Relaxed structures from a DFT study of an adlayer of RhCp on Rh(111)

They can include metastable forms and reference structures, such as a clean host or a free molecule. Learned potentials proposed many of the starting structures, and made any amorphous part.

A slab (C30H30Rh106), relaxed in rev-vdW-DF2 with the first 50 atoms held:
166
Lattice="13.4753 0 0 -6.7377 11.67 0 0 0 25" pbc="T T F"
Rh 0 1.556 6
Rh 2.695 1.556 6
Rh 5.39 1.556 6
Rh 8.085 1.556 6
Rh 10.78 1.556 6
Rh -1.347 3.89 6
Rh 1.348 3.89 6
Rh 4.043 3.89 6
Rh 6.738 3.89 6
Rh 9.433 3.89 6
Rh -2.695 6.224 6
Rh 0 6.224 6
Rh 2.695 6.224 6
Rh 5.39 6.224 6
Rh 8.085 6.224 6
Rh -4.043 8.558 6
Rh -1.347 8.558 6
Rh 1.348 8.558 6
Rh 4.043 8.558 6
Rh 6.738 8.558 6
Rh -5.39 10.892 6
Rh -2.695 10.892 6
Rh 0 10.892 6
Rh 2.695 10.892 6
Rh 5.39 10.892 6
Rh 1.348 0.778 8.2
Rh 4.043 0.778 8.2
Rh 6.738 0.778 8.2
Rh 9.433 0.778 8.2
Rh 12.128 0.778 8.2
Rh 0 3.112 8.2
Rh 2.695 3.112 8.2
Rh 5.39 3.112 8.2
Rh 8.085 3.112 8.2
Rh 10.78 3.112 8.2
Rh -1.347 5.446 8.2
Rh 1.348 5.446 8.2
Rh 4.043 5.446 8.2
Rh 6.738 5.446 8.2
Rh 9.433 5.446 8.2
Rh -2.695 7.78 8.2
Rh 0 7.78 8.2
Rh 2.695 7.78 8.2
Rh 5.39 7.78 8.2
Rh 8.085 7.78 8.2
Rh -4.043 10.114 8.2
Rh -1.347 10.114 8.2
Rh 1.348 10.114 8.2
Rh 4.043 10.114 8.2
Rh 6.738 10.114 8.2
Rh 1.35 2.333 10.346
Rh -0.003 4.668 10.346
Rh 2.696 4.671 10.346
Rh 8.086 0 10.396
Rh 4.06 2.33 10.364
Rh 6.75 2.334 10.367
Rh 9.431 2.342 10.37
Rh 12.114 2.321 10.364
Rh 5.398 4.677 10.368
Rh 8.084 4.681 10.37
Rh 10.776 4.671 10.363
Rh -1.359 7.006 10.367
Rh 1.343 7.021 10.365
Rh 4.046 7.005 10.363
Rh 6.742 7.013 10.376
Rh 9.419 7 10.376
Rh -5.381 9.328 10.377
Rh -2.707 9.329 10.369
Rh -0.006 9.348 10.369
Rh 2.699 9.335 10.371
Rh 5.402 9.33 10.368
Rh -4.043 11.666 10.364
Rh -1.353 11.666 10.369
Rh 4.035 11.66 10.369
Rh 6.74 11.66 10.367
Rh 0.017 1.566 12.508
Rh 2.696 1.575 12.509
Rh 5.394 1.556 12.541
Rh 10.778 1.552 12.543
Rh -1.334 3.883 12.508
Rh 1.348 3.891 12.527
Rh 4.029 3.901 12.509
Rh 6.739 3.886 12.523
Rh 9.431 3.892 12.522
Rh -0.003 6.206 12.508
Rh 2.679 6.216 12.509
Rh -1.349 8.56 12.523
Rh 1.347 8.562 12.548
Rh 4.041 8.562 12.519
Rh -2.689 10.891 12.523
Rh 5.388 10.894 12.519
Rh 8.123 1.567 12.632
Rh -2.694 6.226 12.551
Rh 5.39 6.226 12.553
Rh 8.041 6.212 12.636
Rh -4.013 8.529 12.636
Rh 6.751 8.603 12.636
Rh -5.391 10.895 12.555
Rh -0.024 10.921 12.631
Rh 2.683 10.858 12.631
Rh 9.556 0.563 14.81
Rh 6.865 1.013 14.813
Rh 9.303 6.786 14.815
Rh 6.6 7.228 14.816
Rh -5.137 9.349 14.815
Rh 1.085 10.125 14.813
H 1.665 0.745 14.943
H 12.261 2.01 14.926
H 4.262 2.64 14.921
H 9.55 3.857 14.899
H 6.642 3.953 14.892
H -1.554 5.184 14.937
H 3.91 5.757 14.942
H 0.984 7.061 14.933
H -1.345 8.463 14.896
H 3.935 8.475 14.897
H -2.73 11.036 14.897
H 5.477 10.963 14.895
C 11.584 1.377 15.501
C 5.148 2.368 15.497
C 6.405 3.061 15.482
C 9.779 4.749 15.492
C -2.444 5.451 15.508
C 4.584 6.399 15.512
C 4.596 7.835 15.49
C 0.774 7.965 15.507
C -0.456 8.705 15.487
C -3.614 10.783 15.491
C -4.852 11.511 15.512
C 4.822 11.611 15.485
C 7.264 2.432 16.438
C 8.912 5.372 16.444
C 5.569 8.281 16.441
C -3.713 9.718 16.442
C -0.345 9.767 16.441
C 3.847 11.179 16.439
C 5.239 1.317 16.455
C 10.626 1.82 16.458
C 5.549 5.969 16.468
C -2.548 6.505 16.462
C 1.635 8.574 16.465
C -5.707 10.889 16.469
H 4.431 0.646 16.73
H 8.267 2.747 16.693
H 10.445 2.854 16.733
H 5.74 4.938 16.747
H 7.912 5.049 16.7
H -1.748 7.185 16.736
H 2.621 8.214 16.741
H -2.929 9.017 16.693
H 5.786 9.31 16.691
H 3.62 10.152 16.693
H -1.121 10.477 16.693
H 6.779 11.238 16.748
C 9.999 0.675 17.025
C 6.543 1.344 17.024
C 9.621 6.471 17.026
C 6.168 7.122 17.028
C 0.957 9.691 17.029
C -5.017 9.777 17.028
H 6.908 0.682 17.805
H 9.242 0.688 17.805
H 6.928 7.118 17.805
H 9.249 7.134 17.802
H 8.075 9.12 17.804
H 1.346 10.342 17.808

A slab (C30H30Rh106), relaxed in rev-vdW-DF2 with the first 50 atoms held:
166
Lattice="13.4753 0 0 -6.7377 11.67 0 0 0 25" pbc="T T F"
Rh 0 1.556 6
Rh 2.695 1.556 6
Rh 5.39 1.556 6
Rh 8.085 1.556 6
Rh 10.78 1.556 6
Rh -1.347 3.89 6
Rh 1.348 3.89 6
Rh 4.043 3.89 6
Rh 6.738 3.89 6
Rh 9.433 3.89 6
Rh -2.695 6.224 6
Rh 0 6.224 6
Rh 2.695 6.224 6
Rh 5.39 6.224 6
Rh 8.085 6.224 6
Rh -4.043 8.558 6
Rh -1.347 8.558 6
Rh 1.348 8.558 6
Rh 4.043 8.558 6
Rh 6.738 8.558 6
Rh -5.39 10.892 6
Rh -2.695 10.892 6
Rh 0 10.892 6
Rh 2.695 10.892 6
Rh 5.39 10.892 6
Rh 1.348 0.778 8.2
Rh 4.043 0.778 8.2
Rh 6.738 0.778 8.2
Rh 9.433 0.778 8.2
Rh 12.128 0.778 8.2
Rh 0 3.112 8.2
Rh 2.695 3.112 8.2
Rh 5.39 3.112 8.2
Rh 8.085 3.112 8.2
Rh 10.78 3.112 8.2
Rh -1.347 5.446 8.2
Rh 1.348 5.446 8.2
Rh 4.043 5.446 8.2
Rh 6.738 5.446 8.2
Rh 9.433 5.446 8.2
Rh -2.695 7.78 8.2
Rh 0 7.78 8.2
Rh 2.695 7.78 8.2
Rh 5.39 7.78 8.2
Rh 8.085 7.78 8.2
Rh -4.043 10.114 8.2
Rh -1.347 10.114 8.2
Rh 1.348 10.114 8.2
Rh 4.043 10.114 8.2
Rh 6.738 10.114 8.2
Rh 1.35 2.332 10.346
Rh -0.003 4.667 10.346
Rh 2.696 4.67 10.347
Rh 8.086 0 10.396
Rh 4.06 2.33 10.365
Rh 6.751 2.333 10.368
Rh 9.431 2.341 10.37
Rh 12.114 2.32 10.365
Rh 5.398 4.677 10.368
Rh 8.084 4.68 10.369
Rh 10.776 4.67 10.363
Rh -1.359 7.005 10.366
Rh 1.343 7.02 10.365
Rh 4.046 7.005 10.363
Rh 6.741 7.013 10.375
Rh 9.419 6.999 10.375
Rh -5.381 9.328 10.376
Rh -2.706 9.329 10.369
Rh -0.006 9.348 10.369
Rh 2.699 9.334 10.371
Rh 5.402 9.329 10.368
Rh -4.042 11.666 10.364
Rh -1.352 11.666 10.369
Rh 4.034 11.659 10.369
Rh 6.741 11.659 10.367
Rh 10.779 1.55 12.545
Rh 0.017 1.564 12.509
Rh 2.697 1.575 12.509
Rh 5.395 1.555 12.543
Rh -1.334 3.88 12.509
Rh 1.348 3.89 12.528
Rh 4.03 3.9 12.51
Rh 6.738 3.886 12.522
Rh 9.431 3.89 12.521
Rh -0.004 6.205 12.509
Rh 2.678 6.215 12.509
Rh -1.348 8.559 12.522
Rh 1.346 8.56 12.548
Rh 4.041 8.561 12.518
Rh -2.688 10.89 12.521
Rh 5.389 10.893 12.519
Rh 8.124 1.565 12.636
Rh -2.694 6.223 12.551
Rh 5.389 6.227 12.554
Rh 8.039 6.211 12.633
Rh -4.011 8.525 12.632
Rh 6.752 8.603 12.633
Rh -5.389 10.894 12.556
Rh -0.023 10.92 12.633
Rh 2.683 10.856 12.632
Rh 9.56 0.554 14.814
Rh 6.866 1.006 14.817
Rh 9.297 6.769 14.813
Rh 6.599 7.235 14.814
Rh -5.122 9.341 14.814
Rh 1.082 10.115 14.815
H 1.757 0.732 14.922
H 12.272 1.982 14.924
H 4.269 2.639 14.925
H 9.482 3.835 14.903
H 6.654 3.943 14.913
H -1.595 5.115 14.922
H 3.878 5.828 14.921
H 0.961 7.052 14.922
H -1.358 8.47 14.915
H 3.968 8.545 14.906
H 5.47 10.935 14.913
H -2.673 10.964 14.907
C 11.59 1.357 15.502
C 5.152 2.361 15.504
C 6.412 3.051 15.499
C 9.733 4.725 15.491
C -2.476 5.402 15.498
C 4.567 6.448 15.498
C 4.612 7.883 15.493
C 0.763 7.955 15.502
C -0.463 8.704 15.5
C -3.569 10.738 15.494
C -4.789 11.495 15.499
C 4.819 11.592 15.499
C 8.885 5.367 16.449
C -2.552 6.46 16.45
C 5.237 1.304 16.456
C 10.632 1.814 16.454
C 7.265 2.413 16.455
C 5.521 5.984 16.451
C 5.592 8.295 16.452
C 1.639 8.554 16.453
C -3.702 9.684 16.453
C -0.334 9.759 16.459
C -5.668 10.902 16.451
C 3.84 11.173 16.455
H 4.427 0.632 16.722
H 8.265 2.728 16.72
H 10.456 2.852 16.719
H 5.69 4.945 16.716
H 7.882 5.06 16.713
H -1.738 7.126 16.716
H 2.625 8.187 16.717
H -2.936 8.969 16.72
H 5.828 9.317 16.717
H 3.611 10.15 16.721
H -1.105 10.469 16.727
H 6.823 11.275 16.715
C 9.998 0.678 17.03
C 6.539 1.323 17.03
C 9.62 6.451 17.023
C 6.164 7.116 17.026
C 0.973 9.672 17.032
C -5.01 9.779 17.026
H 6.899 0.655 17.808
H 9.24 0.701 17.808
H 6.922 7.087 17.803
H 9.265 7.123 17.8
H 8.06 9.136 17.803
H 1.374 10.316 17.809

A slab (C30H30Rh106), relaxed in rev-vdW-DF2 with the first 50 atoms held:
166
Lattice="13.4753 0 0 -6.7377 11.67 0 0 0 25" pbc="T T F"
Rh 0 1.556 6
Rh 2.695 1.556 6
Rh 5.39 1.556 6
Rh 8.085 1.556 6
Rh 10.78 1.556 6
Rh -1.347 3.89 6
Rh 1.348 3.89 6
Rh 4.043 3.89 6
Rh 6.738 3.89 6
Rh 9.433 3.89 6
Rh -2.695 6.224 6
Rh 0 6.224 6
Rh 2.695 6.224 6
Rh 5.39 6.224 6
Rh 8.085 6.224 6
Rh -4.043 8.558 6
Rh -1.347 8.558 6
Rh 1.348 8.558 6
Rh 4.043 8.558 6
Rh 6.738 8.558 6
Rh -5.39 10.892 6
Rh -2.695 10.892 6
Rh 0 10.892 6
Rh 2.695 10.892 6
Rh 5.39 10.892 6
Rh 1.348 0.778 8.2
Rh 4.043 0.778 8.2
Rh 6.738 0.778 8.2
Rh 9.433 0.778 8.2
Rh 12.128 0.778 8.2
Rh 0 3.112 8.2
Rh 2.695 3.112 8.2
Rh 5.39 3.112 8.2
Rh 8.085 3.112 8.2
Rh 10.78 3.112 8.2
Rh -1.347 5.446 8.2
Rh 1.348 5.446 8.2
Rh 4.043 5.446 8.2
Rh 6.738 5.446 8.2
Rh 9.433 5.446 8.2
Rh -2.695 7.78 8.2
Rh 0 7.78 8.2
Rh 2.695 7.78 8.2
Rh 5.39 7.78 8.2
Rh 8.085 7.78 8.2
Rh -4.043 10.114 8.2
Rh -1.347 10.114 8.2
Rh 1.348 10.114 8.2
Rh 4.043 10.114 8.2
Rh 6.738 10.114 8.2
Rh 1.335 2.33 10.339
Rh 2.69 4.682 10.347
Rh 8.084 0 10.398
Rh 4.054 2.334 10.357
Rh 6.748 2.336 10.361
Rh 9.431 2.336 10.379
Rh 12.114 2.336 10.393
Rh -2.692 4.668 10.373
Rh -0.004 4.669 10.357
Rh 5.4 4.675 10.366
Rh 8.087 4.676 10.372
Rh -1.353 6.998 10.368
Rh 1.338 7.01 10.395
Rh 4.043 7.002 10.375
Rh 6.75 7.004 10.372
Rh 9.428 6.997 10.386
Rh -5.385 9.326 10.358
Rh -2.703 9.326 10.367
Rh -0.003 9.345 10.374
Rh 2.693 9.332 10.373
Rh 5.393 9.331 10.366
Rh -4.043 11.664 10.356
Rh -1.355 11.665 10.354
Rh 4.031 11.664 10.381
Rh 6.733 11.666 10.368
Rh 0.022 1.549 12.515
Rh 2.698 1.559 12.502
Rh 5.391 1.552 12.512
Rh 1.418 3.851 12.512
Rh 4.048 3.902 12.5
Rh 6.758 3.892 12.522
Rh 9.447 3.913 12.548
Rh -2.7 6.224 12.548
Rh 2.698 6.218 12.534
Rh 5.403 6.227 12.548
Rh -1.354 8.541 12.536
Rh 4.038 8.57 12.529
Rh -5.392 10.904 12.532
Rh -2.685 10.891 12.51
Rh 5.383 10.89 12.529
Rh 8.098 1.574 12.636
Rh 10.773 1.557 12.555
Rh -1.328 3.907 12.599
Rh 0.001 6.227 12.594
Rh 8.092 6.223 12.646
Rh -4.03 8.53 12.569
Rh 1.341 8.567 12.561
Rh 6.721 8.606 12.611
Rh -0.036 10.914 12.619
Rh 2.679 10.86 12.642
H 11.99 2.225 14.58
Rh 0.337 4.562 14.617
Rh 6.636 7.194 14.712
Rh -5.241 9.368 14.675
Rh 9.402 0.631 14.79
Rh 6.746 0.971 14.792
H 5.978 3.815 14.766
Rh 1.068 10.167 14.815
H 3.924 2.061 14.879
H -2.573 10.495 14.868
H 2.11 0.6 15.014
H 1.537 7.234 14.966
H 4.343 5.273 15.145
H 3.893 7.924 15.05
H -1.02 8.026 15.055
C 11.319 1.669 15.24
H 5.411 11.245 15.195
C 5.926 2.932 15.404
C 4.834 2.007 15.477
C -3.486 10.377 15.459
C 11.448 0.291 15.628
C 4.681 7.441 15.628
C 1.173 8.075 15.551
C -0.199 8.493 15.603
C -4.561 11.325 15.553
C 4.938 6.027 15.658
H 9.932 3.284 15.934
C 10.267 2.252 16.021
H 2.608 3.249 15.971
H 0.19 2.056 16.171
C 1.668 3.742 16.195
C 6.918 2.519 16.342
C 0.39 3.115 16.301
C -3.789 9.281 16.338
C 5.148 1.036 16.469
H 7.849 3.041 16.534
C 1.499 5.136 16.453
C 6.077 5.816 16.487
H 2.298 5.87 16.476
C 5.646 8.091 16.462
H -3.172 8.401 16.505
C 1.921 8.89 16.455
C -0.284 9.59 16.508
C -5.505 10.832 16.503
C -0.571 4.133 16.625
C 10.508 0.043 16.671
H 6.53 4.865 16.735
C 0.113 5.373 16.724
H 2.974 8.79 16.688
H 5.698 9.157 16.659
H 4.495 0.234 16.794
H -1.632 3.982 16.788
H -1.188 10.121 16.776
H -6.419 11.332 16.817
C 9.783 1.25 16.917
C 6.437 1.339 16.993
H -0.338 6.33 16.968
C 6.52 7.073 16.973
C -5.028 9.586 16.984
C 1.026 9.84 17.027
H 3.642 10.775 17.201
H 9.022 1.384 17.679
H 7.356 7.195 17.652
H 6.934 0.793 17.789
H 7.971 8.998 17.758
H 1.289 10.594 17.763

A slab (C30H30Rh106), relaxed in rev-vdW-DF2 with the first 50 atoms held:
166
Lattice="13.4753 0 0 -6.7377 11.67 0 0 0 25" pbc="T T F"
Rh 0 1.556 6
Rh 2.695 1.556 6
Rh 5.39 1.556 6
Rh 8.085 1.556 6
Rh 10.78 1.556 6
Rh -1.347 3.89 6
Rh 1.348 3.89 6
Rh 4.043 3.89 6
Rh 6.738 3.89 6
Rh 9.433 3.89 6
Rh -2.695 6.224 6
Rh 0 6.224 6
Rh 2.695 6.224 6
Rh 5.39 6.224 6
Rh 8.085 6.224 6
Rh -4.043 8.558 6
Rh -1.347 8.558 6
Rh 1.348 8.558 6
Rh 4.043 8.558 6
Rh 6.738 8.558 6
Rh -5.39 10.892 6
Rh -2.695 10.892 6
Rh 0 10.892 6
Rh 2.695 10.892 6
Rh 5.39 10.892 6
Rh 1.348 0.778 8.2
Rh 4.043 0.778 8.2
Rh 6.738 0.778 8.2
Rh 9.433 0.778 8.2
Rh 12.128 0.778 8.2
Rh 0 3.112 8.2
Rh 2.695 3.112 8.2
Rh 5.39 3.112 8.2
Rh 8.085 3.112 8.2
Rh 10.78 3.112 8.2
Rh -1.347 5.446 8.2
Rh 1.348 5.446 8.2
Rh 4.043 5.446 8.2
Rh 6.738 5.446 8.2
Rh 9.433 5.446 8.2
Rh -2.695 7.78 8.2
Rh 0 7.78 8.2
Rh 2.695 7.78 8.2
Rh 5.39 7.78 8.2
Rh 8.085 7.78 8.2
Rh -4.043 10.114 8.2
Rh -1.347 10.114 8.2
Rh 1.348 10.114 8.2
Rh 4.043 10.114 8.2
Rh 6.738 10.114 8.2
Rh 1.357 2.324 10.347
Rh 12.118 2.325 10.338
Rh 5.388 0.002 10.371
Rh 4.042 2.334 10.378
Rh 6.735 2.337 10.368
Rh 9.426 2.332 10.368
Rh 0.005 4.679 10.357
Rh 2.707 4.672 10.365
Rh 5.399 4.678 10.373
Rh 8.078 4.678 10.357
Rh 10.774 4.671 10.355
Rh -1.355 6.998 10.356
Rh 1.353 7.011 10.361
Rh 4.051 7 10.371
Rh 6.732 7.002 10.384
Rh 9.421 7.001 10.366
Rh -2.688 9.329 10.374
Rh 0.001 9.334 10.398
Rh 2.695 9.335 10.378
Rh 5.392 9.339 10.375
Rh 8.078 9.333 10.372
Rh -4.041 11.658 10.397
Rh 1.337 11.664 10.379
Rh 4.037 11.658 10.392
Rh 6.738 11.666 10.356
Rh 5.4 1.543 12.533
Rh 0.003 1.638 12.512
Rh 2.691 1.561 12.538
Rh 8.08 1.552 12.534
Rh 10.785 1.579 12.512
Rh -1.344 3.89 12.502
Rh 1.361 3.89 12.501
Rh 4.05 3.902 12.549
Rh 9.443 3.881 12.527
Rh -2.693 6.229 12.512
Rh -0.001 6.225 12.515
Rh 2.708 6.239 12.518
Rh -4.054 8.561 12.536
Rh 4.068 8.557 12.547
Rh 6.771 3.851 12.607
Rh 5.395 6.231 12.646
Rh 8.066 6.25 12.568
Rh -1.346 8.512 12.623
Rh 1.369 8.559 12.632
Rh 6.736 8.55 12.555
Rh -5.387 10.891 12.589
Rh -2.688 10.88 12.555
Rh -0.033 10.893 12.646
Rh 2.697 10.882 12.553
Rh 5.418 10.904 12.597
Rh 0.099 0.347 14.617
H 3.894 11.598 14.573
Rh 5.512 4.483 14.711
Rh 8.194 4.784 14.671
H 2.228 5.578 14.76
Rh 0.172 7.693 14.791
Rh -1.433 9.852 14.817
Rh 1.213 10.164 14.79
H -0.328 4.711 14.893
H -2.94 6.502 14.852
H 3.017 0.076 14.967
H 4.803 1.735 15.04
H 11.001 3.828 15.037
H -4.338 9.142 15.046
H 2.708 3.426 15.13
H 8.425 1.399 15.197
C 3.077 11.296 15.234
C 9.959 5.784 15.447
C 1.446 5.988 15.402
C 0.094 5.522 15.486
C 8.691 0.431 15.628
C 4.763 2.658 15.618
C 3.655 3.574 15.647
C 10.221 4.377 15.565
C -3.519 9.609 15.598
C -3.183 11.004 15.552
H 3.776 9.283 15.922
H 0.09 2.97 15.972
C 3.053 10.092 16.012
H 11.321 1.472 16.156
C 0.044 1.909 16.196
C 12.337 1.116 16.294
C 8.856 6.101 16.313
C 1.605 7.057 16.334
C 1.166 1.065 16.461
H 2.201 1.39 16.493
C 5.799 3.178 16.459
C 9.307 3.835 16.518
C 4.024 4.667 16.482
C -0.572 6.29 16.482
H 8.415 7.084 16.461
H 2.529 7.594 16.516
C -2.618 8.976 16.501
C -2.101 11.23 16.459
C 5.998 11.444 16.617
H 5.084 0.518 16.696
H 6.752 2.7 16.661
H 3.415 5.525 16.731
C -6.061 11.416 16.727
C 1.27 11.413 16.672
H 9.267 2.8 16.848
H -1.592 6.137 16.816
H -2.62 7.926 16.764
H 5.336 10.6 16.773
C 1.948 10.178 16.913
C 5.335 4.436 16.973
C 8.478 4.891 16.975
C 0.349 7.246 16.995
C -1.738 9.975 17.025
H -5.459 10.547 16.975
H 7.135 0.104 17.207
H 7.722 4.798 17.745
H 5.847 5.103 17.658
H 1.683 9.452 17.675
H 0.138 7.954 17.791
H -0.956 9.816 17.762

A slab (C35H35Rh107), relaxed in rev-vdW-DF2 with the first 50 atoms held:
177
Lattice="13.4753 0 0 -6.7377 11.67 0 0 0 25" pbc="T T F"
Rh 0 1.556 6
Rh 2.695 1.556 6
Rh 5.39 1.556 6
Rh 8.085 1.556 6
Rh 10.78 1.556 6
Rh -1.347 3.89 6
Rh 1.348 3.89 6
Rh 4.043 3.89 6
Rh 6.738 3.89 6
Rh 9.433 3.89 6
Rh -2.695 6.224 6
Rh 0 6.224 6
Rh 2.695 6.224 6
Rh 5.39 6.224 6
Rh 8.085 6.224 6
Rh -4.043 8.558 6
Rh -1.347 8.558 6
Rh 1.348 8.558 6
Rh 4.043 8.558 6
Rh 6.738 8.558 6
Rh -5.39 10.892 6
Rh -2.695 10.892 6
Rh 0 10.892 6
Rh 2.695 10.892 6
Rh 5.39 10.892 6
Rh 1.348 0.778 8.2
Rh 4.043 0.778 8.2
Rh 6.738 0.778 8.2
Rh 9.433 0.778 8.2
Rh 12.128 0.778 8.2
Rh 0 3.112 8.2
Rh 2.695 3.112 8.2
Rh 5.39 3.112 8.2
Rh 8.085 3.112 8.2
Rh 10.78 3.112 8.2
Rh -1.347 5.446 8.2
Rh 1.348 5.446 8.2
Rh 4.043 5.446 8.2
Rh 6.738 5.446 8.2
Rh 9.433 5.446 8.2
Rh -2.695 7.78 8.2
Rh 0 7.78 8.2
Rh 2.695 7.78 8.2
Rh 5.39 7.78 8.2
Rh 8.085 7.78 8.2
Rh -4.043 10.114 8.2
Rh -1.347 10.114 8.2
Rh 1.348 10.114 8.2
Rh 4.043 10.114 8.2
Rh 6.738 10.114 8.2
Rh 1.36 2.33 10.343
Rh -0.003 4.679 10.337
Rh 2.699 0.008 10.37
Rh 5.386 0.002 10.375
Rh 8.088 0 10.393
Rh 4.058 2.343 10.395
Rh 6.75 2.335 10.375
Rh 9.434 2.343 10.361
Rh 12.118 2.322 10.355
Rh 2.696 4.67 10.356
Rh 5.386 4.68 10.386
Rh 8.076 4.681 10.373
Rh 10.773 4.671 10.357
Rh -1.35 7.003 10.367
Rh 1.351 7.013 10.386
Rh 4.039 6.992 10.384
Rh 6.735 7.008 10.382
Rh 9.418 6.997 10.369
Rh -5.379 9.328 10.369
Rh -2.702 9.332 10.366
Rh -0.002 9.348 10.374
Rh 2.699 9.33 10.371
Rh 5.397 9.321 10.366
Rh 4.036 11.657 10.361
Rh 6.741 11.655 10.359
Rh 0.005 1.541 12.497
Rh 2.694 1.571 12.529
Rh 10.776 1.55 12.527
Rh 1.271 3.847 12.492
Rh -1.354 3.876 12.497
Rh 6.727 3.89 12.53
Rh 9.424 3.889 12.517
Rh -2.694 6.222 12.539
Rh -0.017 6.21 12.514
Rh -1.346 8.56 12.521
Rh 4.035 8.552 12.52
Rh -5.39 10.894 12.545
Rh -2.682 10.886 12.525
Rh 5.384 10.883 12.513
Rh 5.402 1.555 12.561
Rh 8.134 1.568 12.616
Rh 4.018 3.906 12.599
Rh 2.667 6.189 12.6
Rh 5.404 6.239 12.58
Rh 8.054 6.218 12.645
Rh -3.999 8.524 12.609
Rh 1.351 8.56 12.555
Rh 6.766 8.615 12.611
Rh -0.015 10.922 12.633
Rh 2.691 10.858 12.623
H 12.333 1.885 14.737
Rh 2.297 4.337 14.653
Rh 9.648 0.546 14.808
H 1.868 0.736 14.813
Rh 6.973 1.029 14.828
H -1.583 5.08 14.829
Rh 9.378 6.8 14.806
Rh 6.752 7.337 14.828
Rh -4.989 9.398 14.8
Rh 1.15 10.175 14.809
H 4.416 2.61 14.915
H 9.473 3.871 14.919
H 6.757 3.962 14.909
H 4.092 5.973 14.87
H 1.095 7.154 14.861
H -1.266 8.512 14.935
H 4.16 8.688 14.939
H 5.53 10.857 14.912
H -2.526 11.024 14.871
C 11.686 1.311 15.404
C -2.426 5.397 15.447
C -4.659 11.532 15.432
C 5.294 2.345 15.501
C 6.53 3.073 15.507
C 9.769 4.752 15.497
C 4.774 6.582 15.468
C 0.878 8.038 15.462
C 4.79 8.015 15.528
C -0.369 8.747 15.515
C -3.427 10.795 15.451
C 4.902 11.55 15.481
H 0.1 2.836 15.886
C 0.944 3.457 16.161
H 0.074 5.526 16.209
C 0.931 4.874 16.329
C 10.771 1.84 16.363
H 2.601 1.966 16.437
C 2.268 2.997 16.446
C 5.728 6.093 16.414
C -2.438 6.468 16.389
C 1.768 8.656 16.393
C -3.563 9.754 16.427
C -5.534 10.962 16.406
C 5.395 1.3 16.47
C 7.397 2.452 16.461
C 8.98 5.42 16.485
C 5.759 8.4 16.506
C -0.241 9.788 16.488
C 3.943 11.205 16.485
H 10.62 2.892 16.578
H 5.928 5.048 16.624
H -1.605 7.124 16.619
H 2.783 8.338 16.603
H 4.602 0.609 16.739
H 8.396 2.778 16.719
C 2.244 5.279 16.732
H -2.8 9.038 16.704
H -6.521 11.338 16.657
C 3.061 4.125 16.816
H 7.986 5.133 16.797
H 5.988 9.413 16.806
H 3.709 10.203 16.817
H -1.018 10.48 16.784
C 10.143 0.746 17.02
C 6.693 1.353 17.048
H 2.554 6.293 16.955
C -3.716 6.493 17.017
C 6.343 7.21 17.043
C 1.083 9.736 17.019
C -4.865 9.861 17.01
H 4.103 4.095 17.111
H 7.069 0.697 17.827
H 9.412 0.82 17.822
H -4.024 7.18 17.801
H 7.102 7.168 17.819
H -5.261 9.233 17.803
H 1.489 10.384 17.791
